Relaxed structures from a DFT study of an O vacancy near the interface of amorphous Hf0.5Zr0.5O2 on amorphous SiO2

They can include metastable forms and reference structures, such as a clean host or a free molecule. Learned potentials proposed many of the starting structures, and made any amorphous part.

A periodic cell (Hf20O149Si35Zr20, charge +1, net moment 1 μB), relaxed in r2SCAN:
224
Lattice="11 0 0 0 11 0 0 0 24.4819" pbc="T T T"
O 3.901 5.838 0.026
O 7.039 3.735 0.091
Hf 7.963 7.432 0.075
Si 7.992 2.418 0.197
Zr 3.3 10.787 0.256
O 0.807 8.669 0.486
O 1.12 3.34 0.572
O 7.031 1.301 0.942
Hf 4.283 7.576 0.937
O 9.304 2.853 1.077
Zr 10.568 4.735 1.149
O 6.184 8.107 1.137
Hf 10.79 10.284 1.226
O 1.526 0.297 1.297
O 9.035 8.776 1.318
O 8.632 5.973 1.5
Zr 7.318 10.182 1.458
O 3.973 0.906 1.893
O 3.469 9.321 1.87
O 9.117 0.218 1.956
Zr 2.223 2.175 2.083
O 0.593 5.98 2.323
O 4.206 3.374 2.497
O 3.376 6.753 2.543
Hf 5.677 1.984 2.736
O 0.182 9.123 2.948
O 5.862 10.845 2.928
O 0.252 1.712 3.041
O 7.391 3.043 2.987
Hf 9.285 1.975 3.105
O 9.784 4.219 3.216
Hf 7.821 5.035 3.19
O 7.549 9.153 3.246
Hf 1.614 7.673 3.317
O 1.746 3.691 3.439
Zr 9.318 8.249 3.37
Zr 3.714 10.509 3.536
O 5.892 5.49 3.628
Zr 3.868 5.028 3.676
O 2.57 1.092 3.965
O 8.229 0.641 4.337
O 8.303 6.666 4.34
Zr 0.336 5.054 4.398
O 10.897 7.17 4.494
O 2.71 8.844 4.537
O 5.368 1.74 4.675
O 2.141 6.067 4.708
Zr 6.708 10.115 4.843
Hf 1.13 2.061 5.019
O 10.003 2.431 5.199
O 4.702 10.21 5.247
O 9.209 9.115 5.294
O 3.87 3.929 5.404
O 7.586 4.439 5.432
O 6.13 8.184 5.422
O 4.426 6.346 5.642
O 0.312 0.23 5.674
Zr 6.483 6.23 5.725
O 1.256 3.927 5.882
Zr 9.232 0.388 6.075
O 10.142 5.373 6.119
Hf 4.117 8.412 6.167
Zr 9.795 7.404 6.318
Hf 4.462 2.229 6.393
Zr 9.012 3.691 6.592
O 2.43 1.637 6.668
Hf 2.755 5.206 6.66
O 7.306 10.71 6.684
O 7.995 6.83 7.134
O 8.441 1.864 7.197
O 0.49 8.115 7.199
Zr 0.906 10.173 7.245
O 2.827 9.698 7.446
O 4.872 0.621 7.59
O 3.221 7.038 7.604
O 5.926 2.948 7.659
O 9.843 10.332 7.783
O 5.154 8.759 7.882
O 3.428 3.705 8.021
O 0.059 3.065 8.115
O 1.246 5.571 8.081
O 5.817 5.74 8.128
Zr 6.799 1.054 8.218
Zr 1.878 2.24 8.573
O 8.786 4.271 8.554
O 0.886 0.478 8.78
Hf 1.657 7.48 8.873
Hf 7.753 6.034 9.02
Hf 4.176 10.275 9.035
Zr 10.817 4.661 9.279
O 9.748 6.541 9.302
Hf 4.848 7.34 9.291
Hf 5.092 4.022 9.355
O 6.251 10.554 9.52
O 3.309 1.193 9.68
O 8.457 1.204 9.713
O 0.414 8.96 9.725
O 3.203 8.493 9.786
Zr 10.094 10.816 9.8
O 3.828 5.753 10.047
O 6.79 7.468 10.047
O 5.921 2.219 10.189
O 6.871 4.611 10.275
O 1.397 3.524 10.39
O 1.062 6.295 10.539
Hf 7.951 2.9 10.697
O 8.967 9.27 10.653
Zr 6.933 9.357 10.927
O 9.833 3.669 10.992
Zr 10.362 7.68 10.99
O 3.934 3.621 11.159
O 10.796 0.873 11.33
O 4.245 10.524 11.35
Hf 4.173 1.68 11.503
Hf 2.53 5.08 11.525
Hf 0.299 2.644 11.927
O 8.94 6.566 11.98
O 4.847 8.041 11.99
O 7.195 10.738 12.333
Si 4.016 9.432 12.484
O 2.374 1.699 12.595
O 7.824 2.304 12.551
O 0.316 7.793 12.698
O 1.004 4.406 12.929
Si 6.912 1.093 13.118
O 5.369 1.512 13.086
O 7.193 8.058 13.103
O 2.556 9.221 13.085
O 3.318 5.743 13.226
Si 8.352 6.923 13.416
Si 5.637 8.051 13.484
O 5.051 9.534 13.794
Si 1.789 1.491 14.121
O 0.451 2.418 14.06
O 7.693 5.677 14.203
Si 10.997 7.428 14.233
O 1.22 0.011 14.384
O 9.386 7.681 14.411
O 9.646 3.989 14.486
Si 0.286 4.304 14.501
O 5.293 6.892 14.482
Si 1.902 9.567 14.547
Si 4.165 5.713 14.572
O 7.394 0.795 14.697
O 0.338 5.954 14.704
O 4.916 4.291 14.795
O 0.829 8.515 15.097
O 2.895 1.896 15.206
Si 8.409 4.673 15.259
O 3.089 9.66 15.616
Si 8.147 0.313 15.942
O 7.254 3.664 15.851
O 0.85 3.984 16.032
O 3.448 6.094 15.988
Si 5.65 3.739 16.139
O 9.661 0.588 16.206
O 5.103 2.257 16.532
O 9.029 5.483 16.506
Si 3.518 1.925 16.706
Si 3.495 9.984 17.124
O 7.53 10.468 17.085
O 0.734 1.613 17.216
O 5.095 9.871 17.215
Si 1.164 3.191 17.382
O 5.2 4.714 17.369
Si 4.231 6.031 17.413
O 3.236 0.539 17.475
O 2.779 3.113 17.545
Si 10.389 0.892 17.668
O 5.294 7.225 17.713
Si 8.993 5.785 18.076
O 2.728 8.958 18.083
Si 6.322 10.177 18.165
O 7.71 6.641 18.425
O 9.451 1.946 18.46
O 10.302 6.61 18.519
O 3.123 6.294 18.569
O 10.547 10.585 18.584
O 0.388 3.678 18.738
O 8.858 4.421 18.92
Si 6.387 7.344 18.904
O 6.721 8.918 19.061
O 6.226 0.431 19.159
Si 2.741 7.77 19.182
Si 9.903 3.274 19.306
O 1.296 7.654 19.82
Si 10.755 7.26 19.926
Si 10.015 10.232 20.102
O 9.949 8.635 20.234
O 5.894 6.771 20.332
O 3.784 8.272 20.321
O 8.539 10.823 20.299
Si 7.109 0.52 20.53
O 7.294 2.083 20.83
O 9.752 2.983 20.898
O 10.474 6.209 21.135
O 0 10.937 21.177
Si 4.758 7.425 21.304
O 6.349 10.794 21.739
Si 8.362 2.87 21.751
O 3.845 6.267 21.946
O 7.744 4.316 22.101
O 5.465 8.414 22.377
O 0.987 7.562 22.637
Si 0.452 0.312 22.684
O 0.977 1.859 22.724
Si 10.607 6.647 22.705
O 5.156 4.197 22.824
O 2.529 4.114 22.91
Si 6.118 9.784 22.963
O 1.754 10.275 23.03
Si 3.827 5.099 23.078
O 8.505 2.059 23.164
O 9.338 7.503 23.161
Si 6.649 4.631 23.264
Si 1.62 8.664 23.599
Si 1.895 2.828 23.665
O 6.731 6.171 23.653
O 10.72 5.433 23.784
O 10.409 10.946 23.829
O 7.447 9.461 23.852
O 3.198 8.557 23.957
O 5.158 10.496 24.061
O 3.025 1.873 24.327

A periodic cell (Hf20O149Si35Zr20, charge +1, net moment 1 μB), relaxed in r2SCAN:
224
Lattice="11 0 0 0 11 0 0 0 24.4819" pbc="T T T"
O 7.054 3.757 0.122
Hf 7.971 7.444 0.094
Si 7.997 2.432 0.236
Zr 3.318 10.776 0.286
O 0.822 8.678 0.516
O 1.168 3.361 0.585
O 7.023 1.31 0.952
Hf 4.295 7.563 0.952
O 9.307 2.861 1.121
O 6.186 8.119 1.139
Zr 10.598 4.705 1.183
O 1.538 0.304 1.305
O 9.041 8.807 1.304
Hf 10.792 10.299 1.252
Zr 7.305 10.179 1.454
O 8.637 6.033 1.575
O 3.985 0.892 1.924
O 3.479 9.312 1.895
O 9.102 0.223 1.964
Zr 2.237 2.166 2.098
O 0.602 5.966 2.336
O 4.202 3.365 2.512
O 3.372 6.729 2.54
Hf 5.674 1.969 2.754
O 5.878 10.824 2.94
O 0.234 1.695 3.04
O 7.386 3.031 3.012
O 0.167 9.108 2.957
Hf 9.269 1.958 3.132
O 9.782 4.208 3.241
Hf 7.824 5.026 3.224
O 7.534 9.096 3.223
Hf 1.614 7.663 3.324
Zr 9.306 8.199 3.331
O 1.728 3.667 3.453
Zr 3.728 10.496 3.564
Zr 3.862 5.016 3.698
O 5.891 5.475 3.653
O 2.552 1.064 3.974
O 8.2 0.608 4.349
Zr 0.327 5.041 4.418
O 8.305 6.641 4.386
O 10.886 7.152 4.487
O 2.702 8.826 4.555
O 5.317 1.705 4.674
O 2.131 6.047 4.708
Zr 6.732 10.04 4.848
Hf 1.109 2.038 5.014
O 9.97 2.397 5.221
O 9.166 9.089 5.262
O 4.73 10.159 5.252
O 3.856 3.901 5.41
O 7.584 4.404 5.457
O 6.137 8.133 5.482
O 0.265 0.205 5.631
O 4.407 6.312 5.647
Zr 6.456 6.174 5.754
O 1.233 3.902 5.894
Zr 9.19 0.378 6.091
O 10.128 5.344 6.133
Hf 4.117 8.377 6.197
Zr 9.748 7.375 6.279
Hf 4.422 2.191 6.394
Zr 9.008 3.648 6.626
O 2.399 1.617 6.654
Hf 2.728 5.18 6.671
O 7.29 10.638 6.716
O 7.993 6.759 7.136
O 8.349 1.834 7.201
O 0.446 8.051 7.195
Zr 0.872 10.104 7.157
O 2.806 9.711 7.375
O 4.852 0.543 7.589
O 5.89 2.878 7.64
O 3.131 7.032 7.557
O 9.831 10.275 7.746
O 3.389 3.676 8
O 5.077 8.727 7.96
O 10.972 3.026 8.101
O 1.224 5.506 8.126
O 5.761 5.744 8.136
Zr 6.742 0.946 8.269
Zr 1.796 2.223 8.557
O 8.725 4.19 8.606
O 0.908 0.396 8.699
Hf 1.611 7.415 8.88
Hf 7.725 6.024 9.017
Hf 3.992 10.317 9.011
Hf 5.07 3.98 9.298
Zr 10.778 4.617 9.327
O 9.696 6.46 9.412
Hf 4.839 7.338 9.39
O 3.31 1.243 9.578
O 8.411 1.101 9.682
O 3.137 8.493 9.728
O 0.369 8.893 9.719
O 6.035 10.418 9.69
Zr 10.089 10.734 9.757
O 6.871 7.567 9.897
O 3.742 5.756 9.999
O 5.941 2.182 10.108
O 6.81 4.626 10.261
O 1.353 3.498 10.384
Hf 7.971 2.931 10.532
O 1.029 6.262 10.603
O 8.99 9.231 10.723
O 9.825 3.665 10.995
O 10.848 0.867 11.149
O 3.955 3.588 11.054
Zr 10.365 7.651 11.059
Zr 6.99 9.328 11.102
Hf 4.167 1.632 11.446
O 5.053 8.258 11.379
O 3.838 10.544 11.353
Hf 2.521 4.993 11.463
Hf 0.24 2.559 11.994
O 8.966 6.662 12.197
O 7.364 10.896 12.243
Si 4.117 9.252 12.274
O 2.368 1.858 12.45
O 7.83 2.489 12.425
O 0.303 8.028 12.74
Si 6.985 1.247 12.994
O 5.414 1.548 12.983
O 0.952 4.295 13.064
O 3.308 5.706 13.109
O 2.903 8.642 13.154
O 7.256 8.255 13.255
O 5.179 9.693 13.469
Si 8.402 7.123 13.612
O 0.317 1.83 13.886
Si 1.864 1.407 13.956
O 5.199 7.108 14.233
O 2.045 10.842 14.172
Si 0.059 7.678 14.286
Si 5.957 8.512 14.271
O 9.64 4.111 14.412
Si 4.202 5.851 14.414
Si 0.23 4.576 14.516
O 7.746 5.932 14.493
Si 2.366 9.329 14.534
O 7.537 1.043 14.552
O 9.467 7.918 14.567
O 5.029 4.473 14.679
O 0.364 6.166 14.709
O 2.8 2.172 15.021
O 1.042 8.633 15.138
Si 8.438 4.723 15.323
O 3.494 9.3 15.715
O 3.433 6.188 15.819
Si 7.914 0.402 15.887
O 7.24 3.733 15.858
O 0.767 3.969 15.931
Si 5.616 3.851 16.055
O 9.366 0.396 16.436
O 5.012 2.37 16.394
Si 3.426 1.998 16.497
O 9.223 5.272 16.622
O 6.82 10.681 16.715
O 3.093 0.522 17.045
O 0.521 1.603 17.12
Si 3.395 9.95 17.201
Si 1.04 3.154 17.289
O 5.108 4.806 17.28
Si 4.182 6.152 17.258
O 2.649 3.052 17.471
O 5.245 7.364 17.521
Si 10.251 0.864 17.745
O 4.755 9.934 18.032
Si 8.932 5.722 18.132
O 2.389 9.044 18.078
O 7.517 6.43 18.166
Si 6.282 10.245 18.206
O 3.08 6.411 18.412
O 9.371 1.942 18.566
O 10.101 6.703 18.619
O 0.311 3.682 18.66
Si 6.39 7.409 18.678
O 7.02 8.913 18.709
O 10.512 10.595 18.686
O 8.819 4.436 19.092
Si 2.618 7.814 19.125
O 6.534 0.475 19.179
Si 9.885 3.276 19.364
O 1.245 7.504 19.838
Si 10.689 7.248 20.012
O 5.877 6.974 20.146
Si 10.086 10.246 20.232
O 3.671 8.304 20.263
O 9.998 8.658 20.393
Si 7.223 0.567 20.639
O 8.652 10.85 20.591
O 7.355 2.137 20.914
O 9.836 2.986 20.965
O 10.437 6.181 21.206
Si 4.731 7.492 21.188
O 0.159 10.952 21.205
O 6.325 10.843 21.75
Si 8.444 2.907 21.822
O 3.928 6.26 21.85
O 7.84 4.359 22.167
O 5.432 8.462 22.286
Si 0.525 0.331 22.73
O 1.01 7.548 22.674
O 1.04 1.878 22.761
O 5.217 4.21 22.794
Si 10.623 6.641 22.761
O 2.591 4.124 22.9
Si 6.106 9.789 22.946
Si 3.888 5.124 23.019
O 1.807 10.277 23.085
O 8.556 2.078 23.222
O 9.373 7.518 23.216
Si 6.691 4.652 23.284
Si 1.64 8.658 23.634
Si 1.963 2.852 23.686
O 6.745 6.193 23.663
O 10.728 5.422 23.832
O 7.435 9.444 23.827
O 10.45 10.957 23.842
O 3.218 8.543 23.983
O 5.168 10.485 24.073
O 3.073 1.887 24.365
O 3.944 5.867 24.447

A periodic cell (Hf20O149Si35Zr20), relaxed in r2SCAN:
224
Lattice="11 0 0 0 11 0 0 0 24.4819" pbc="T T T"
O 3.872 5.837 0.053
Si 8.011 2.451 0.216
O 7.106 3.807 0.193
Zr 3.337 10.792 0.232
O 1.151 3.357 0.547
O 0.871 8.684 0.478
Hf 4.303 7.577 0.934
O 7.031 1.34 0.951
O 9.342 2.873 1.076
Zr 10.641 4.715 1.112
O 6.174 8.21 1.076
O 9.052 8.86 1.188
Hf 10.809 10.305 1.165
O 1.546 0.32 1.289
Zr 7.338 10.229 1.399
O 8.617 6.23 1.635
O 9.149 0.266 1.904
O 4.018 0.91 1.881
O 3.493 9.334 1.862
Zr 2.268 2.188 2.062
O 0.624 5.991 2.276
O 4.231 3.376 2.496
O 3.395 6.78 2.569
Hf 5.702 1.99 2.746
O 0.129 9.095 2.879
O 5.905 10.835 2.917
O 0.276 1.783 3.012
O 7.416 3.049 3.004
Hf 9.296 1.985 3.084
O 7.577 9.101 3.14
O 9.786 4.255 3.17
Hf 7.813 5.062 3.187
Zr 9.29 8.115 3.175
Hf 1.603 7.697 3.283
O 1.799 3.733 3.414
Zr 3.752 10.527 3.512
O 5.885 5.464 3.642
Zr 3.839 5.024 3.688
O 2.583 1.099 3.94
O 8.216 0.62 4.288
Zr 0.33 5.066 4.359
O 8.288 6.641 4.386
O 10.879 7.17 4.417
O 2.64 8.896 4.542
O 5.314 1.714 4.662
O 2.117 6.08 4.711
Zr 6.777 10.005 4.793
Hf 1.125 2.053 4.981
O 9.984 2.407 5.176
O 9.128 9.082 5.191
O 4.753 10.139 5.192
O 3.835 3.9 5.416
O 7.574 4.406 5.45
O 6.138 8.108 5.388
O 0.276 0.217 5.527
O 4.397 6.312 5.626
Zr 6.461 6.161 5.753
O 1.202 3.911 5.866
Zr 9.202 0.406 6.03
O 10.116 5.371 6.034
Hf 4.106 8.378 6.106
Zr 9.721 7.41 6.202
Hf 4.412 2.176 6.381
O 2.395 1.605 6.639
Zr 9.034 3.675 6.584
Hf 2.682 5.158 6.664
O 7.307 10.653 6.661
Zr 0.913 10.091 7.026
O 8.375 1.847 7.181
O 8.013 6.803 7.175
O 0.414 8.062 7.206
O 2.808 9.628 7.411
O 4.855 0.515 7.567
O 3.153 6.99 7.571
O 5.873 2.829 7.652
O 9.89 10.298 7.655
O 5.106 8.71 7.817
O 3.358 3.661 8.008
O 5.782 5.634 8.021
O 1.146 5.567 8.104
Zr 6.765 0.927 8.236
O 0.012 3.012 8.155
O 8.813 4.318 8.487
O 0.973 0.335 8.605
Zr 1.816 2.189 8.599
Hf 1.62 7.443 8.926
Hf 7.705 5.979 9.037
Hf 4.059 10.288 9.008
Hf 4.78 7.189 9.083
Hf 5.062 3.901 9.332
Zr 10.782 4.614 9.381
O 3.324 1.198 9.604
O 6.085 10.326 9.603
O 8.413 1.092 9.678
O 9.561 6.401 9.747
Zr 10.16 10.811 9.655
O 3.302 8.423 9.789
O 0.407 8.874 9.813
O 6.614 7.455 9.919
O 3.778 5.697 9.994
O 5.914 2.118 10.137
O 6.842 4.523 10.224
O 1.342 3.517 10.424
O 9.009 9.338 10.475
O 1.049 6.27 10.575
Hf 7.901 2.764 10.727
O 10.959 0.911 11.044
O 9.753 3.612 11.01
Zr 7.095 9.245 11.027
O 3.947 3.576 11.101
Zr 10.273 7.743 11.122
O 3.967 10.512 11.329
Hf 4.156 1.629 11.526
Hf 2.512 5.011 11.519
Hf 0.217 2.567 12.035
O 8.434 7.579 12.244
O 5.315 8.334 12.184
O 7.108 10.664 12.318
O 2.355 1.784 12.504
O 7.846 2.158 12.533
Si 4.073 9.452 12.503
O 0.207 7.589 12.804
O 5.392 1.508 13.011
O 0.995 4.278 13.076
O 2.736 8.788 13.113
O 3.273 5.754 13.162
Si 6.921 0.997 13.271
O 0.301 1.916 13.917
Si 8.252 7.356 13.853
Si 5.649 8.439 13.901
O 4.885 9.878 13.892
Si 1.83 1.427 14.04
O 7.725 5.867 14.241
O 7.171 8.483 14.277
O 1.869 10.868 14.304
O 9.676 4.157 14.354
Si 0.071 7.443 14.403
Si 4.088 5.819 14.539
O 5.037 7.126 14.504
Si 0.281 4.464 14.592
Si 2.216 9.348 14.589
O 4.955 4.463 14.709
O 7.318 0.757 14.784
O 9.525 7.611 14.774
O 0.581 6.017 14.895
O 2.81 2.167 15.068
O 0.932 8.574 15.117
Si 8.423 4.757 15.221
Si 8.616 10.764 15.391
O 3.302 9.206 15.749
O 7.235 3.796 15.767
O 0.717 3.79 15.998
O 3.335 6.073 15.967
Si 5.641 3.851 16.059
O 9.419 0.924 16.326
O 5.049 2.385 16.399
Si 3.485 2.005 16.541
O 9.155 5.373 16.521
O 7.795 10.093 16.765
O 3.214 0.526 17.093
Si 3.673 9.983 17.111
O 5.251 10.044 17.235
O 5.167 4.804 17.31
O 0.668 1.549 17.401
Si 1.101 3.104 17.414
Si 4.183 6.109 17.361
O 2.724 3.084 17.506
O 5.224 7.34 17.616
Si 10.194 0.939 17.695
Si 6.703 10.173 17.898
Si 8.963 5.777 18.061
O 7.572 6.516 18.212
O 2.875 9.159 18.241
O 10.19 6.719 18.513
O 3.116 6.404 18.552
O 10.358 10.569 18.575
O 9.468 1.964 18.735
O 0.391 3.753 18.748
Si 6.384 7.404 18.761
O 6.71 0.442 18.932
O 6.854 8.922 18.947
O 8.887 4.493 19.026
Si 2.752 7.872 19.199
Si 9.94 3.342 19.404
O 1.262 7.739 19.729
Si 10.737 7.315 19.899
Si 10.051 10.252 20.13
O 5.884 6.84 20.207
O 9.955 8.658 20.338
Si 7.229 0.539 20.45
O 3.706 8.268 20.453
O 8.67 10.866 20.654
O 7.32 2.107 20.84
O 9.793 3.119 21.025
O 10.534 6.22 21.102
O 0.186 10.916 21.105
Si 4.808 7.427 21.267
O 6.275 10.805 21.549
Si 8.363 2.903 21.769
O 3.992 6.218 21.958
O 7.718 4.337 22.159
O 5.544 8.403 22.346
Si 0.534 0.304 22.621
O 1.023 7.56 22.638
O 1.046 1.856 22.703
Si 10.635 6.654 22.664
Si 6.114 9.851 22.826
O 2.554 4.128 22.895
O 5.169 4.134 22.963
O 1.832 10.277 23.034
Si 3.864 5.09 23.104
O 9.348 7.489 23.121
O 8.482 2.085 23.192
Si 6.655 4.637 23.338
Si 1.938 2.834 23.641
Si 1.675 8.664 23.582
O 6.703 6.181 23.723
O 10.725 5.45 23.775
O 7.431 9.557 23.775
O 10.474 10.938 23.758
O 3.251 8.544 23.95
O 5.128 10.577 23.904
O 3.058 1.902 24.348
Hf 7.938 7.532 24.466

A periodic cell (Hf20O149Si35Zr20, charge +1, net moment 1 μB), relaxed in r2SCAN:
224
Lattice="11 0 0 0 11 0 0 0 24.4819" pbc="T T T"
Hf 7.962 7.503 0.047
O 7.108 3.825 0.139
Si 8.022 2.478 0.215
Zr 3.329 10.771 0.251
O 1.217 3.349 0.542
O 0.852 8.698 0.505
O 7.035 1.365 0.935
Hf 4.306 7.57 0.939
O 9.341 2.901 1.093
O 6.177 8.171 1.1
Zr 10.71 4.662 1.168
O 9.063 8.886 1.213
Hf 10.804 10.329 1.214
O 1.572 0.319 1.3
Zr 7.322 10.228 1.387
O 8.613 6.261 1.699
O 9.122 0.282 1.909
O 4.023 0.907 1.888
O 3.47 9.318 1.896
Zr 2.287 2.181 2.062
O 0.64 6.003 2.309
O 4.228 3.381 2.492
O 3.397 6.762 2.56
Hf 5.708 1.993 2.724
O 0.134 9.11 2.909
O 5.912 10.839 2.909
O 0.266 1.761 2.987
O 7.416 3.061 3
Hf 9.289 1.99 3.088
O 7.567 9.095 3.135
O 9.802 4.258 3.197
Hf 7.833 5.065 3.222
Zr 9.29 8.118 3.183
Hf 1.611 7.71 3.285
O 1.76 3.716 3.414
Zr 3.761 10.534 3.517
Zr 3.865 5.033 3.686
O 5.901 5.466 3.659
O 2.588 1.104 3.941
O 8.212 0.627 4.289
Zr 0.337 5.086 4.389
O 8.303 6.65 4.424
O 10.89 7.184 4.438
O 5.317 1.708 4.639
O 2.637 8.9 4.573
O 2.133 6.083 4.716
Zr 6.787 10.005 4.783
Hf 1.127 2.071 4.957
O 9.992 2.418 5.175
O 9.123 9.097 5.184
O 4.765 10.139 5.192
O 3.835 3.895 5.401
O 6.148 8.107 5.396
O 0.279 0.224 5.486
O 7.604 4.408 5.462
O 4.411 6.307 5.617
Zr 6.478 6.163 5.764
O 1.213 3.919 5.876
Zr 9.215 0.402 6.011
O 10.13 5.388 6.082
Hf 4.123 8.375 6.096
Zr 9.731 7.436 6.208
Hf 4.415 2.17 6.351
O 2.395 1.598 6.617
Zr 9.06 3.674 6.597
Hf 2.705 5.164 6.65
O 7.321 10.646 6.657
Zr 0.945 10.097 6.969
O 8.382 1.848 7.157
O 8.034 6.813 7.189
O 0.448 8.07 7.195
O 2.818 9.611 7.429
O 4.853 0.518 7.554
O 5.881 2.837 7.608
O 3.19 6.997 7.562
O 9.924 10.267 7.61
O 5.127 8.722 7.813
O 3.368 3.652 7.991
O 5.805 5.643 7.998
O 0.02 3.03 8.144
O 1.184 5.584 8.103
Zr 6.767 0.927 8.2
O 8.793 4.264 8.548
O 0.98 0.342 8.556
Zr 1.826 2.19 8.566
Hf 1.656 7.468 8.895
Hf 7.728 5.996 9.033
Hf 4.072 10.287 8.998
Hf 4.805 7.199 9.065
Hf 5.077 3.906 9.287
Zr 10.819 4.635 9.368
O 8.445 1.091 9.614
O 3.326 1.193 9.597
O 6.102 10.339 9.587
Zr 10.179 10.813 9.597
O 9.58 6.403 9.752
O 3.341 8.424 9.796
O 0.453 8.889 9.813
O 6.637 7.462 9.92
O 3.784 5.699 9.951
O 5.946 2.136 10.081
O 6.827 4.561 10.211
O 1.378 3.525 10.398
O 9.047 9.314 10.392
Hf 7.981 2.847 10.553
O 1.063 6.289 10.565
O 10.975 0.911 10.997
O 9.82 3.645 10.995
Zr 7.146 9.259 10.964
O 3.972 3.587 11.077
Zr 10.337 7.757 11.105
O 4.008 10.523 11.338
Hf 4.189 1.647 11.477
Hf 2.543 5.032 11.465
Hf 0.257 2.553 11.996
O 5.447 8.41 12.206
O 8.512 7.702 12.28
O 7.23 10.701 12.254
O 7.911 2.247 12.369
O 2.387 1.756 12.47
Si 4.174 9.489 12.523
O 0.29 7.703 12.801
O 5.467 1.535 12.95
Si 7.014 1.084 13.075
O 1.001 4.261 13.073
O 3.303 5.852 13.072
O 2.896 8.757 13.184
O 0.311 1.814 13.858
Si 8.362 7.522 13.895
Si 5.765 8.516 13.924
O 4.973 9.943 13.915
Si 1.855 1.376 13.994
O 9.644 4.134 14.349
O 7.862 6.028 14.277
O 1.969 10.827 14.323
Si 4.128 5.907 14.438
O 5.174 7.149 14.445
Si 0.159 7.521 14.396
O 7.274 8.633 14.355
Si 0.251 4.476 14.547
O 7.575 0.891 14.551
O 4.921 4.506 14.625
Si 2.396 9.33 14.654
O 9.641 7.901 14.775
O 0.48 6.033 14.854
O 2.809 2.16 15.019
Si 8.438 4.827 15.209
O 1.129 8.517 15.174
O 7.19 3.902 15.701
O 3.335 6.198 15.835
O 0.697 3.775 15.934
O 3.466 9.249 15.861
Si 5.588 3.917 15.99
Si 7.754 0.779 16.137
O 5.034 2.425 16.334
O 9.284 0.3 16.481
Si 3.472 2.003 16.489
O 9.17 5.382 16.535
O 6.75 10.586 16.635
O 3.217 0.532 17.067
O 0.544 1.456 17.181
O 5.06 4.84 17.229
Si 4.151 6.199 17.248
Si 1.036 3.011 17.312
Si 3.434 9.962 17.316
O 2.65 3.015 17.465
O 5.255 7.375 17.477
Si 10.206 0.728 17.726
Si 8.89 5.677 18.09
Si 6.325 10.207 18.134
O 7.452 6.321 18.235
O 2.355 9.132 18.19
O 4.768 9.883 18.185
O 3.089 6.484 18.43
O 10.035 6.659 18.634
O 9.433 1.814 18.659
O 0.338 3.603 18.667
Si 6.382 7.406 18.654
O 7.071 8.872 18.671
O 10.474 10.459 18.691
O 8.833 4.327 18.957
O 6.624 0.429 19.128
Si 2.575 7.854 19.171
Si 9.903 3.2 19.341
O 1.191 7.471 19.824
Si 10.641 7.206 20.012
O 5.815 7.022 20.122
Si 10.064 10.184 20.235
O 3.576 8.322 20.366
O 9.956 8.598 20.462
Si 7.242 0.547 20.602
O 8.663 10.816 20.683
O 7.361 2.122 20.892
O 9.834 3.024 20.965
O 10.441 6.13 21.219
Si 4.705 7.517 21.194
O 0.179 10.898 21.176
O 6.289 10.867 21.713
Si 8.434 2.916 21.787
O 3.954 6.261 21.877
O 7.818 4.366 22.14
O 5.428 8.473 22.3
Si 0.545 0.319 22.677
O 1.074 1.864 22.709
O 1.036 7.515 22.684
O 5.224 4.201 22.84
Si 10.642 6.618 22.753
O 2.608 4.125 22.875
Si 6.101 9.819 22.909
Si 3.901 5.126 23.03
O 1.829 10.271 23.065
O 8.554 2.108 23.207
O 9.402 7.498 23.223
Si 6.703 4.673 23.277
Si 1.999 2.832 23.628
Si 1.658 8.653 23.614
O 6.75 6.216 23.657
O 10.739 5.409 23.847
O 7.447 9.477 23.777
O 10.481 10.981 23.813
O 3.238 8.553 23.976
O 5.199 10.511 24.08
O 3.104 1.875 24.323
O 3.93 5.86 24.469
